Relaxed crystal structures

Cs3HgMn2Br9 (R3m), relaxed in r2SCAN+U+rVV10:
{"group": "R3m", "cell": {"a": 7.651, "c": 29.107}, "sites": [["Cs", "3a", 0, 0, 0], ["Cs", "3a", 0, 0, 0.2223], ["Cs", "3a", 0, 0, 0.4461], ["Hg", "3a", 0, 0, 0.609], ["Mn", "3a", 0, 0, 0.722], ["Mn", "3a", 0, 0, 0.8338], ["Br", "9b", 0.1621, 0.8379, 0.7785], ["Br", "9b", 0.1667, 0.8333, 0.3355], ["Br", "9b", 0.1707, 0.8293, 0.5539]]}

CsMnBr3 (Pm-3m), relaxed in r2SCAN+U+rVV10:
{"group": "Pm-3m", "cell": {"a": 5.376}, "sites": [["Cs", "1b", 0.5, 0.5, 0.5], ["Mn", "1a", 0, 0, 0], ["Br", "3d", 0.5, 0, 0]]}

CsMn3Br6 (I4/mmm), relaxed in r2SCAN+U+rVV10:
{"group": "I4/mmm", "cell": {"a": 9.316, "c": 15.084}, "sites": [["Cs", "4d", 0, 0.5, 0.25], ["Mn", "8i", 0.2243, 0, 0], ["Mn", "4e", 0, 0, 0.1683], ["Br", "4e", 0, 0, 0.3291], ["Br", "4c", 0, 0.5, 0], ["Br", "16m", 0.2025, 0.2025, 0.1276]]}
